Relaxed point defects in SbZn2Cu3O6 (C2/m)

Each is one defect in a periodic cell, named by the atoms that it adds and removes. Nearby atoms may have rearranged, and its site needn't be the most stable one. Unless it was free, the lattice is the bulk crystal's, which may come from another functional.

Zn in place of one Cu atom (Cu47O96Sb16Zn33, charge +1), relaxed in r2SCAN:
192
Lattice="-10.7299 -9.3032 0.0355 -10.7299 9.3032 0.0355 8.9778 0 -11.5666" pbc="T T T"
Sb -4.432 -4.653 -11.516
Sb 0.934 -4.645 -11.538
Zn -7.117 -3.102 -11.512
Zn 3.616 -3.098 -11.546
Zn -4.432 -1.547 -11.521
Sb -7.117 0.002 -11.51
Sb -1.753 0.002 -11.529
Sb 3.611 0.003 -11.548
Zn -4.433 1.553 -11.52
Zn 0.927 1.553 -11.538
Zn 3.608 3.103 -11.546
Sb -4.433 4.656 -11.519
O -2.594 -7.829 -10.47
O -5.269 -6.137 -10.469
O 0.075 -6.125 -10.494
O -2.724 -4.66 -10.48
O 2.635 -4.65 -10.499
O -5.278 -3.181 -10.473
O 0.084 -3.176 -10.491
O -7.965 -1.472 -10.463
O -2.599 -1.474 -10.483
O 2.771 -1.471 -10.5
O -5.413 0.002 -10.474
O -0.047 0.001 -10.491
O 5.329 0.01 -10.509
O -7.966 1.477 -10.464
O -2.599 1.477 -10.484
O 2.77 1.476 -10.499
O -5.28 3.182 -10.475
O 0.083 3.181 -10.491
O -2.727 4.659 -10.481
O 2.636 4.653 -10.5
O -5.277 6.133 -10.469
O 0.081 6.132 -10.495
O -2.598 7.845 -10.477
O -10.786 0.007 -10.45
Cu 0.03 -3.205 -8.653
Cu 2.704 -1.439 -8.663
Cu 0.024 0.005 -8.652
Cu 5.378 -0.005 -8.673
Cu 2.701 1.441 -8.662
Cu 0.026 3.212 -8.652
Zn -2.661 -7.936 -8.644
Cu -5.342 -6.083 -8.633
Cu -8.025 -4.645 -8.627
Cu -2.658 -4.641 -8.643
Cu -10.699 -3.219 -8.621
Cu -5.34 -3.206 -8.635
Cu -8.014 -1.439 -8.625
Cu -2.655 -1.432 -8.644
Cu -10.681 0 -8.616
Cu -5.334 0.005 -8.635
Cu -8.011 1.441 -8.626
Cu -2.655 1.44 -8.644
Cu -10.696 3.221 -8.619
Cu -5.336 3.212 -8.635
Cu -2.655 4.647 -8.644
Cu -8.014 4.658 -8.625
Cu -5.339 6.085 -8.631
Cu -2.656 7.859 -8.644
O -5.384 -6.125 -6.794
O -7.944 -4.651 -6.789
O -2.586 -4.66 -6.807
O -10.763 -3.171 -6.783
O -5.394 -3.176 -6.797
O -0.032 -3.18 -6.815
O -13.442 -1.458 -6.775
O -8.081 -1.471 -6.787
O -2.711 -1.474 -6.804
O 2.655 -1.472 -6.824
O -15.982 0.006 -6.767
O -10.637 0.011 -6.779
O -5.263 0.001 -6.796
O 0.104 0.002 -6.813
O -13.445 1.474 -6.782
O -8.08 1.476 -6.788
O -2.711 1.477 -6.804
O 2.656 1.477 -6.823
O -10.771 3.167 -6.783
O -5.393 3.181 -6.796
O -0.03 3.182 -6.813
O -7.946 4.653 -6.787
O -2.583 4.658 -6.807
O -5.391 6.132 -6.792
Sb -0.878 -4.652 -5.771
Zn -3.561 -3.09 -5.757
Zn -0.877 -1.546 -5.767
Sb -3.557 0.002 -5.758
Sb 1.808 0.002 -5.777
Zn -0.877 1.553 -5.767
Zn -3.558 3.102 -5.757
Sb -0.877 4.656 -5.769
Zn -3.561 6.19 -5.752
Zn -6.25 -7.745 -5.748
Zn -8.925 -6.199 -5.74
Zn -3.567 -6.179 -5.72
Sb -6.243 -4.645 -5.749
Zn -8.926 -3.098 -5.741
Zn -11.597 -1.553 -5.727
Zn -6.238 -1.546 -5.747
Sb -14.298 -0.011 -5.702
Sb -8.92 0.004 -5.74
Zn -11.586 1.557 -5.684
Zn -6.237 1.553 -5.749
Zn -8.918 3.103 -5.741
Sb -6.24 4.651 -5.747
Zn -8.922 6.201 -5.74
Zn -6.253 7.745 -5.747
O -7.084 -6.122 -4.702
O -9.901 -4.644 -4.697
O -4.54 -4.641 -4.704
O -12.456 -3.168 -4.686
O -7.091 -3.172 -4.703
O -1.726 -3.183 -4.722
O -15.14 -1.481 -4.672
O -9.773 -1.466 -4.694
O -4.404 -1.47 -4.709
O 0.961 -1.476 -4.732
O -12.587 0.01 -4.688
O -7.218 0.003 -4.702
O -1.852 0.002 -4.718
O 3.519 0.001 -4.739
O -15.128 1.479 -4.682
O -9.764 1.477 -4.688
O -4.404 1.477 -4.713
O 0.963 1.476 -4.727
O -12.46 3.171 -4.686
O -7.088 3.177 -4.701
O -1.722 3.183 -4.72
O -9.906 4.644 -4.698
O -4.537 4.651 -4.705
O -7.089 6.124 -4.7
Cu -9.827 -7.862 -2.851
Cu -7.144 -6.087 -2.861
Cu -9.819 -4.632 -2.858
Cu -4.468 -4.631 -2.863
Cu -7.144 -3.207 -2.861
Cu -1.778 -3.212 -2.879
Cu -9.827 -1.435 -2.852
Cu -4.461 -1.435 -2.869
Cu -7.143 0.003 -2.86
Cu -1.776 0.007 -2.88
Cu -4.468 1.439 -2.875
Cu -7.144 3.211 -2.86
Cu -1.778 3.215 -2.88
Cu -9.827 4.647 -2.856
Cu -4.46 4.646 -2.864
Cu -7.143 6.088 -2.86
Cu -9.823 7.858 -2.858
Cu -12.509 -3.212 -2.842
Cu -15.195 -1.446 -2.827
Cu -17.873 0.002 -2.825
Cu -12.51 0.006 -2.841
Cu -15.19 1.441 -2.834
Cu -9.819 1.44 -2.846
Cu -12.51 3.215 -2.841
O -9.89 -7.825 -1.003
O -12.557 -6.132 -0.999
O -7.203 -6.121 -1.019
O -15.112 -4.66 -0.987
O -9.748 -4.641 -1.016
O -12.562 -3.183 -0.998
O -7.196 -3.172 -1.018
O -15.249 -1.476 -0.988
O -9.883 -1.47 -1.012
O -4.515 -1.466 -1.027
O -17.806 0.002 -0.982
O -12.435 0.001 -1.003
O -7.069 0.002 -1.019
O -1.699 0.011 -1.033
O -15.25 1.476 -0.994
O -9.884 1.476 -1.008
O -4.523 1.477 -1.033
O -12.566 3.183 -1.001
O -7.2 3.177 -1.019
O -15.116 4.659 -0.989
O -9.75 4.651 -1.016
O -12.561 6.135 -0.999
O -7.198 6.124 -1.02
O -9.878 7.822 -1.013
Zn -10.72 -6.179 0.001
Zn -10.726 -3.091 0.036
Zn -2.69 -1.554 0.005
Zn -8.05 -1.546 0.026
Zn -2.701 1.556 -0.039
Zn -10.729 3.102 0.036
Sb -8.047 4.651 0.026
Zn -10.727 6.19 0.031
Sb -10.719 9.292 0.017
Zn -18.765 -1.558 0.062
Zn -18.767 1.559 0.062
Zn -16.092 3.104 0.054

One Zn vacancy (Cu48O96Sb16Zn31, charge -2), relaxed in r2SCAN:
191
Lattice="-10.7299 -9.3032 0.0355 -10.7299 9.3032 0.0355 8.9778 0 -11.5666" pbc="T T T"
Sb 0.893 -4.67 -11.539
Zn -7.108 -3.101 -11.511
Zn -4.433 -1.576 -11.52
Zn -9.818 -1.532 -11.502
Zn -4.441 1.544 -11.52
Zn -9.876 1.596 -11.492
Zn -7.147 3.111 -11.499
O -5.301 -6.114 -10.462
O 2.654 -4.622 -10.517
O -5.308 -3.171 -10.491
O 0.104 -3.16 -10.474
O -7.966 -1.474 -10.466
O -2.599 -1.467 -10.483
O 2.77 -1.457 -10.496
O -5.416 -0.004 -10.48
O -0.046 0.006 -10.494
O 5.319 0.007 -10.512
O -7.959 1.473 -10.459
O -2.595 1.477 -10.49
O 2.767 1.481 -10.508
O -5.278 3.178 -10.473
O 0.084 3.173 -10.499
O 2.626 4.643 -10.496
O -2.73 4.651 -10.488
O -5.274 6.13 -10.477
O 0.087 6.116 -10.485
O -2.592 7.811 -10.501
O -2.685 -7.947 -10.435
O 0.246 -6.129 -10.432
O -2.799 -4.504 -10.429
O -10.78 -0.023 -10.435
Cu 2.716 -1.433 -8.66
Cu 0.034 -0.012 -8.659
Cu 5.408 0.018 -8.677
Cu -2.657 1.437 -8.652
Cu 2.714 1.441 -8.669
Cu 0.027 3.212 -8.662
Cu -2.657 4.667 -8.652
Cu -2.659 7.866 -8.66
Cu -2.68 -7.916 -8.629
Cu -5.34 -6.086 -8.631
Cu -8.016 -4.647 -8.626
Cu -2.686 -4.599 -8.627
Cu -10.7 -3.211 -8.617
Cu -5.341 -3.211 -8.65
Cu 0.035 -3.211 -8.643
Cu -8.023 -1.438 -8.627
Cu -2.657 -1.446 -8.648
Cu -10.715 -0.009 -8.604
Cu -5.347 -0.008 -8.642
Cu -8.026 1.44 -8.624
Cu -10.64 3.236 -8.597
Cu -5.34 3.216 -8.635
Cu -8.016 4.669 -8.642
Cu -5.339 6.093 -8.639
O -5.392 -6.126 -6.787
O -2.58 -4.653 -6.786
O -7.944 -4.647 -6.786
O -10.759 -3.171 -6.777
O -5.397 -3.177 -6.798
O -0.028 -3.175 -6.798
O -13.445 -1.47 -6.772
O -8.077 -1.473 -6.782
O -2.714 -1.477 -6.805
O 2.654 -1.474 -6.817
O -15.991 0.005 -6.759
O -10.628 0.002 -6.763
O -5.266 -0.001 -6.798
O 0.104 -0.005 -6.818
O -13.437 1.481 -6.75
O -8.076 1.474 -6.778
O -2.717 1.475 -6.811
O 2.655 1.473 -6.826
O -10.757 3.177 -6.755
O -5.394 3.18 -6.792
O -0.032 3.179 -6.823
O -7.943 4.656 -6.79
O -2.583 4.657 -6.811
O -5.395 6.129 -6.794
Zn -3.558 -6.2 -5.753
Zn -3.559 -3.102 -5.761
Zn -0.874 -1.548 -5.764
Sb -3.559 0.001 -5.763
Sb 1.805 0.003 -5.774
Zn -0.876 1.551 -5.771
Zn -3.559 3.106 -5.756
Sb -0.877 4.653 -5.774
Zn -3.559 6.205 -5.76
Zn -6.241 -7.751 -5.747
Zn -8.924 -6.2 -5.742
Sb -6.241 -4.65 -5.747
Zn -8.922 -3.102 -5.734
Zn -6.241 -1.554 -5.747
Zn -11.608 -1.548 -5.731
Sb -14.286 0.003 -5.721
Sb -8.922 0 -5.732
Zn -6.241 1.55 -5.747
Zn -11.605 1.551 -5.723
Zn -8.923 3.106 -5.739
Sb -11.604 4.653 -5.721
Sb -6.241 4.655 -5.747
Zn -8.923 6.205 -5.735
Zn -6.241 7.76 -5.748
O -7.09 -6.126 -4.708
O -9.902 -4.653 -4.709
O -4.538 -4.647 -4.709
O -12.454 -3.175 -4.696
O -7.085 -3.177 -4.697
O -1.722 -3.171 -4.718
O -15.136 -1.473 -4.678
O -9.767 -1.477 -4.69
O -4.405 -1.473 -4.713
O 0.963 -1.469 -4.723
O -12.585 -0.005 -4.677
O -7.216 -0.001 -4.697
O -1.853 0.002 -4.732
O 3.509 0.005 -4.736
O -15.136 1.473 -4.669
O -9.765 1.475 -4.684
O -4.405 1.475 -4.717
O 0.956 1.481 -4.745
O -12.45 3.179 -4.672
O -7.087 3.18 -4.703
O -1.724 3.178 -4.74
O -9.899 4.657 -4.683
O -4.539 4.656 -4.705
O -7.086 6.13 -4.701
Cu -9.8 -7.916 -2.866
Cu -7.142 -6.087 -2.864
Cu -9.795 -4.599 -2.868
Cu -4.465 -4.647 -2.868
Cu -12.516 -3.211 -2.852
Cu -1.782 -3.211 -2.878
Cu -4.459 -1.438 -2.868
Cu -7.135 -0.009 -2.853
Cu -1.767 -0.009 -2.89
Cu -4.455 1.44 -2.871
Cu -7.142 3.216 -2.86
Cu -1.843 3.236 -2.898
Cu -4.465 4.669 -2.853
Cu -7.143 6.093 -2.856
Cu -7.14 -3.211 -2.845
Cu -15.198 -1.433 -2.835
Cu -9.825 -1.446 -2.847
Cu -17.889 0.018 -2.818
Cu -12.515 -0.012 -2.836
Cu -15.195 1.441 -2.826
Cu -9.825 1.437 -2.843
Cu -12.509 3.212 -2.833
Cu -9.825 4.667 -2.843
Cu -9.823 7.866 -2.835
O -9.796 -7.947 -1.06
O -12.728 -6.129 -1.063
O -9.683 -4.505 -1.067
O -1.702 -0.023 -1.06
O -7.181 -6.115 -1.032
O -15.136 -4.622 -0.978
O -12.586 -3.16 -1.02
O -7.174 -3.171 -1.005
O -15.251 -1.457 -0.999
O -9.883 -1.467 -1.011
O -4.516 -1.474 -1.029
O -17.8 0.007 -0.983
O -12.436 0.006 -1.001
O -7.065 -0.004 -1.015
O -15.249 1.481 -0.987
O -9.887 1.477 -1.005
O -4.523 1.473 -1.036
O -12.566 3.173 -0.996
O -7.204 3.178 -1.022
O -15.107 4.643 -0.999
O -9.752 4.651 -1.007
O -12.569 6.116 -1.01
O -7.208 6.129 -1.018
O -9.89 7.811 -0.994
Sb -10.73 -9.253 0.036
Sb -13.375 -4.67 0.044
Zn -10.73 -3.185 0.036
Zn -5.374 -3.102 0.016
Zn -8.049 -1.576 0.025
Zn -2.664 -1.532 0.006
Sb -10.73 -0.013 0.036
Sb -5.351 0.007 0.018
Zn -8.04 1.544 0.025
Zn -2.606 1.597 -0.003
Zn -10.73 3.104 0.036
Zn -5.335 3.111 0.004
Sb -13.415 4.654 0.045
Sb -8.045 4.654 0.027
Zn -10.73 6.229 0.036
Sb -16.109 0.007 0.054
